Relaxed structures: P63/mmc ZrNi3(0001) on P-6m2 InSe(0001)

4 cells of ZrNi3(0001) on 7 of InSe(0001), with [2-1-10] along [5-4-10]; the film is strained by +1.5% and +1.5% in the plane and −1.2% along its normal. The learned potential PET-MAD placed the film on the substrate, for up to three pairs of terminations. DFT then relaxed up to 6 Å on each side of the interface, with the rest of the substrate held and the rest of the film rigid, and the same atoms of each slab alone.

The interface (56 In, 72 Ni, 56 Se and 24 Zr atoms), relaxed in r2SCAN+rVV10:
208
Lattice="-2.013 10.4598 0 -8.0519 -6.9732 0 0 0 57.6" pbc="T T F"
Se -8.047 -6.966 7.108
Se -6.034 -3.48 7.108
Se -8.047 0.007 7.108
Se -4.021 0.007 7.108
Se -6.034 3.493 7.108
Se -2.008 3.493 7.108
Se -4.021 6.98 7.108
In -8.047 -4.643 8.38
In -6.034 -1.156 8.38
In -2.008 -1.156 8.38
In -8.047 2.331 8.38
In -4.021 2.331 8.38
In -6.034 5.817 8.38
In -2.008 5.817 8.38
In -8.052 -4.649 11.169
In -6.039 -1.162 11.169
In -2.013 -1.162 11.169
In -8.052 2.324 11.169
In -4.026 2.324 11.169
In -6.039 5.811 11.169
In -2.013 5.811 11.169
Se -6.039 -3.487 12.437
Se -8.052 0 12.437
Se -4.026 0 12.437
Se 0 0 12.437
Se -6.039 3.487 12.437
Se -2.013 3.487 12.437
Se -4.026 6.973 12.437
Se -8.052 -2.324 15.558
Se -4.026 -2.324 15.558
Se -6.039 1.162 15.558
Se -2.013 1.162 15.558
Se -8.052 4.649 15.558
Se -4.026 4.649 15.558
Se -2.013 8.135 15.558
In -6.039 -3.487 16.826
In -8.052 0 16.826
In -4.026 0 16.826
In 0 0 16.826
In -6.039 3.487 16.826
In -2.013 3.487 16.826
In -4.026 6.973 16.826
In -6.039 -3.487 19.614
In -8.052 0 19.614
In -4.026 0 19.614
In 0 0 19.614
In -6.039 3.487 19.614
In -2.013 3.487 19.614
In -4.026 6.973 19.614
Se -8.052 -2.324 20.882
Se -4.026 -2.324 20.882
Se -6.039 1.162 20.882
Se -2.013 1.162 20.882
Se -8.052 4.649 20.882
Se -4.026 4.649 20.882
Se -2.013 8.135 20.882
Se -6.039 -3.487 24.004
Se -8.052 0 24.004
Se -4.026 0 24.004
Se 0 0 24.004
Se -6.039 3.487 24.004
Se -2.013 3.487 24.004
Se -4.026 6.973 24.004
In -8.052 -4.649 25.272
In -6.039 -1.162 25.272
In -2.013 -1.162 25.272
In -8.052 2.324 25.272
In -4.026 2.324 25.272
In -6.039 5.811 25.272
In -2.013 5.811 25.272
In -8.052 -4.649 28.06
In -6.039 -1.162 28.06
In -2.013 -1.162 28.06
In -8.052 2.324 28.06
In -4.026 2.324 28.06
In -6.039 5.811 28.06
In -2.013 5.811 28.06
Se -6.039 -3.487 29.327
Se -8.052 0 29.327
Se -4.026 0 29.327
Se 0 0 29.327
Se -6.039 3.487 29.327
Se -2.013 3.487 29.327
Se -4.026 6.973 29.327
Se -8.052 -2.324 32.449
Se -4.026 -2.324 32.449
Se -6.039 1.162 32.449
Se -2.013 1.162 32.449
Se -8.052 4.649 32.449
Se -4.026 4.649 32.449
Se -2.013 8.135 32.449
In -0.005 0.029 33.617
In -6.033 -3.49 33.693
In -8.025 -0.004 33.677
In -4.037 -0.026 33.722
In -4.034 6.966 33.715
In -6.073 3.471 33.793
In -2.002 3.516 33.794
In -8.028 -6.88 36.401
In -5.796 -3.563 36.503
In -8.088 -0.235 36.48
In -2.835 3.118 36.52
In -4.448 6.474 36.457
In -4.188 0.349 36.562
In -5.714 3.728 36.602
Se -2.165 8.092 37.286
Se -7.798 -2.507 37.856
Se -3.901 -2.18 37.975
Se -8.097 4.583 37.988
Se -6.39 1.203 38.118
Se -1.878 0.97 38.187
Se -3.015 5.154 38.537
Zr -1.088 3.028 40.016
Zr -2.093 8.226 40.035
Ni -6.681 -4.947 40.101
Ni -4.505 -3.119 40.103
Ni -7.189 -2.155 40.083
Ni -2.609 -1.438 40.124
Zr -5.134 -0.539 40.058
Ni -7.636 0.408 40.095
Ni -0.609 0.353 40.118
Ni -5.612 2.131 40.129
Ni -8.184 3.028 40.117
Zr -6.121 4.734 40.069
Ni -3.159 1.219 40.153
Ni -3.68 3.731 40.17
Ni -1.52 5.666 40.181
Ni -4.127 6.469 40.163
Ni -8.093 -5.207 42.125
Ni -6.73 -0.815 42.129
Ni -9.057 0.007 42.149
Ni -4.59 1.036 42.142
Ni -9.622 2.822 42.132
Zr -6.131 -3.412 42.182
Ni -8.605 -2.447 42.155
Ni -4.061 -1.746 42.167
Zr -2.105 0.06 42.235
Zr -7.152 1.83 42.225
Ni -2.688 2.663 42.156
Ni -5.071 3.471 42.16
Ni -7.729 4.433 42.155
Ni -5.603 6.266 42.154
Ni -3.721 7.895 42.152
Zr -3.11 5.3 42.258
Ni -6.676 -4.968 44.266
Ni -4.516 -3.098 44.272
Ni -7.209 -2.161 44.267
Ni -2.655 -1.496 44.277
Zr -5.128 -0.503 44.279
Ni -7.678 0.251 44.269
Ni -0.47 0.398 44.265
Ni -3.195 1.327 44.274
Ni -5.513 2.128 44.272
Zr -1.1 2.985 44.281
Ni -8.228 3.081 44.269
Ni -3.662 3.728 44.272
Zr -6.135 4.727 44.287
Ni -1.473 5.625 44.27
Ni -4.207 6.566 44.272
Zr -2.106 8.219 44.274
Ni -8.065 -5.246 46.37
Zr -6.133 -3.409 46.384
Ni -8.608 -2.419 46.37
Ni -4.039 -1.76 46.37
Ni -6.761 -0.818 46.37
Ni -9.071 -0.016 46.37
Zr -2.107 0.077 46.384
Ni -4.582 1.068 46.37
Zr -7.139 1.821 46.384
Ni -2.735 2.669 46.37
Ni -9.614 2.811 46.37
Ni -5.045 3.47 46.37
Ni -7.767 4.412 46.37
Zr -3.113 5.307 46.384
Ni -5.588 6.298 46.37
Ni -3.741 7.899 46.37
Ni -6.671 -4.961 48.483
Ni -4.518 -3.097 48.482
Ni -7.209 -2.166 48.482
Ni -2.646 -1.475 48.483
Zr -5.127 -0.503 48.461
Ni -7.678 0.269 48.483
Ni -0.492 0.39 48.482
Ni -3.183 1.32 48.482
Ni -5.524 2.133 48.482
Zr -1.101 2.984 48.461
Ni -8.215 3.064 48.482
Ni -3.652 3.755 48.483
Zr -6.133 4.727 48.461
Ni -1.499 5.62 48.482
Ni -4.189 6.55 48.482
Zr -2.107 8.214 48.461
Ni -8.135 -5.163 50.521
Zr -6.13 -3.407 50.522
Ni -8.644 -2.522 50.519
Ni -4.109 -1.677 50.521
Ni -6.655 -0.8 50.52
Ni -9.141 0.067 50.521
Zr -2.104 0.079 50.522
Ni -4.618 0.965 50.519
Zr -7.137 1.823 50.522
Ni -9.65 2.708 50.519
Ni -2.629 2.687 50.52
Ni -5.115 3.553 50.521
Ni -7.662 4.43 50.52
Zr -3.111 5.309 50.522
Ni -5.624 6.195 50.519
Ni -3.636 7.917 50.52

The strained slab of P63/mmc ZrNi3(0001) alone (72 Ni and 24 Zr atoms), relaxed in r2SCAN+rVV10:
96
Lattice="-2.013 10.4598 0 -8.0519 -6.9732 0 0 0 24" pbc="T T F"
Ni -6.636 -4.84 6.813
Ni -4.655 -3.128 6.815
Ni -7.134 -2.269 6.815
Ni -2.61 -1.354 6.813
Zr -5.136 -0.509 6.804
Ni -7.643 0.39 6.813
Ni -0.629 0.359 6.815
Ni -3.108 1.217 6.815
Ni -5.662 2.102 6.815
Ni -8.14 2.961 6.815
Zr -1.11 2.977 6.804
Ni -3.617 3.876 6.813
Zr -6.142 4.721 6.804
Ni -1.636 5.588 6.815
Ni -4.114 6.447 6.815
Zr -2.116 8.207 6.804
Ni -8.083 -5.235 8.837
Ni -8.623 -2.44 8.837
Ni -4.057 -1.749 8.837
Ni -6.75 -0.816 8.837
Ni -9.09 -0.005 8.837
Ni -4.597 1.047 8.837
Ni -2.724 2.671 8.837
Ni -9.629 2.79 8.837
Ni -5.064 3.481 8.837
Ni -7.756 4.414 8.837
Ni -5.603 6.276 8.837
Ni -3.731 7.901 8.837
Zr -6.141 -3.411 8.878
Zr -2.115 0.076 8.878
Zr -7.147 1.819 8.878
Zr -3.122 5.306 8.878
Zr -5.135 -0.506 10.936
Zr -1.109 2.981 10.936
Zr -6.141 4.724 10.936
Zr -2.115 8.211 10.936
Ni -6.684 -4.979 10.956
Ni -4.513 -3.099 10.957
Ni -7.227 -2.159 10.956
Ni -2.658 -1.492 10.956
Ni -7.691 0.251 10.956
Ni -0.487 0.388 10.957
Ni -3.201 1.328 10.956
Ni -5.519 2.131 10.957
Ni -8.234 3.071 10.956
Ni -3.665 3.738 10.956
Ni -1.493 5.618 10.957
Ni -4.208 6.558 10.956
Ni -8.073 -5.25 13.043
Ni -8.616 -2.423 13.043
Ni -4.047 -1.764 13.043
Ni -6.769 -0.822 13.043
Ni -9.079 -0.02 13.043
Ni -4.59 1.064 13.043
Ni -2.743 2.665 13.043
Ni -9.622 2.807 13.043
Ni -5.053 3.466 13.043
Ni -7.775 4.408 13.043
Ni -5.596 6.294 13.043
Ni -3.749 7.895 13.043
Zr -6.141 -3.413 13.057
Zr -2.115 0.073 13.057
Zr -7.147 1.817 13.057
Zr -3.121 5.303 13.057
Zr -5.135 -0.507 15.134
Zr -1.109 2.98 15.134
Zr -6.142 4.723 15.134
Zr -2.116 8.21 15.134
Ni -6.68 -4.965 15.156
Ni -4.526 -3.101 15.155
Ni -7.217 -2.17 15.155
Ni -2.654 -1.479 15.156
Ni -7.686 0.265 15.156
Ni -0.5 0.386 15.155
Ni -3.191 1.316 15.155
Ni -5.533 2.129 15.155
Ni -8.223 3.059 15.155
Ni -3.66 3.751 15.156
Ni -1.507 5.616 15.155
Ni -4.198 6.546 15.155
Ni -8.143 -5.167 17.194
Zr -6.139 -3.411 17.195
Ni -8.652 -2.526 17.192
Ni -4.117 -1.681 17.194
Ni -6.663 -0.804 17.193
Ni -9.149 0.063 17.194
Zr -2.113 0.075 17.195
Ni -4.626 0.961 17.192
Zr -7.145 1.819 17.195
Ni -9.659 2.704 17.192
Ni -2.637 2.683 17.193
Ni -5.123 3.549 17.194
Ni -7.67 4.426 17.193
Zr -3.119 5.305 17.195
Ni -5.633 6.191 17.192
Ni -3.644 7.913 17.193
